Relaxed structures: Al0.0625Ga0.9375As0.5Sb0.5/In0.4375Al0.1875Ga0.375As on InP(001)

Each layer is strained to the substrate's lattice, and an alloy is one quasirandom cell.

A superlattice of the two layers (Al7As34Ga29In12Sb14), relaxed in r2SCAN:
96
Lattice="8.3226 0 0 0 8.3226 0 0 0 35.0178" pbc="T T T"
Ga 4.22 0.041 0.701
Ga 4.161 4.128 0.659
Ga 8.32 4.082 0.723
Al 8.232 0.062 0.754
Sb 2.095 0.047 2.233
As 6.21 0.057 2.158
Sb 2.105 4.118 2.246
Sb 6.217 4.13 2.237
Ga 6.233 6.381 3.586
Ga 6.157 1.964 3.716
Ga 2.083 6.247 3.725
Ga 2.189 2.075 3.855
As 4.215 2.034 5.224
Sb 8.293 2.046 5.244
Sb 4.202 6.269 5.213
Sb 8.276 6.284 5.216
Ga 4.272 4.05 6.618
Ga 4.172 0.091 6.727
Ga 8.194 4.167 6.734
Ga 8.321 0.001 6.84
As 2.118 0.036 8.131
As 6.21 0.026 8.132
Sb 2.111 4.141 8.116
As 6.192 4.13 8.136
Ga 6.142 6.247 9.437
Ga 6.224 2.07 9.529
Ga 2.194 6.355 9.529
Ga 2.089 1.983 9.618
As 4.189 2.042 10.942
As 8.285 2.036 10.916
As 4.2 6.288 10.928
Sb 8.297 6.264 10.93
Ga 4.165 4.17 12.212
Ga 8.321 4.038 12.312
Ga 4.261 0 12.368
Al 8.19 0.114 12.431
Sb 2.088 0.023 13.847
Sb 2.114 4.127 13.813
Sb 6.209 4.145 13.814
As 6.215 0.037 13.88
Ga 6.139 2.017 15.345
Ga 2.049 6.226 15.344
Ga 6.259 6.327 15.271
Ga 2.198 2.083 15.423
As 4.188 2.061 16.809
Sb 8.312 2.121 16.822
Sb 4.172 6.257 16.82
Sb 8.298 6.184 16.912
In 4.155 0.098 18.511
In 4.181 4.059 18.473
Ga 8.301 4.103 18.49
In 0.006 0.036 18.592
As 1.978 4.043 19.926
As 6.345 4.05 19.955
As 2.103 0.112 20.116
As 6.219 0.104 20.1
In 2.057 6.186 21.45
Al 2.045 2.131 21.475
Al 6.274 2.119 21.458
In 6.264 6.197 21.459
As 4.175 2.208 22.76
As 8.304 2.09 22.87
As 4.16 6.136 22.967
As 0.001 6.246 23.045
In 4.183 0.064 24.3
Ga 8.308 0.051 24.31
Ga 4.181 4.112 24.306
Ga 8.31 4.122 24.302
As 2.082 4.056 25.608
As 1.976 0.105 25.715
As 6.25 4.148 25.686
As 6.352 0.007 25.792
Al 2.05 2.117 27.082
Ga 6.283 2.115 27.087
In 2.051 6.206 27.096
Ga 6.289 6.199 27.105
As 4.161 2.088 28.345
As 0.007 2.199 28.466
As 4.265 6.241 28.484
As 8.235 6.129 28.61
In 4.186 0.054 29.969
In 8.302 0.054 29.966
In 4.17 4.114 29.985
Ga 8.308 4.107 30.007
As 2.079 0.098 31.5
As 6.247 0.109 31.545
As 6.333 4.044 31.458
As 1.985 4.07 31.454
Al 2.061 2.085 32.913
Al 6.256 2.1 32.932
In 2.043 6.242 32.937
In 6.278 6.213 32.916
As 4.162 2.091 34.263
As 8.316 2.064 34.304
As 4.171 6.246 34.432
As 8.31 6.244 34.536
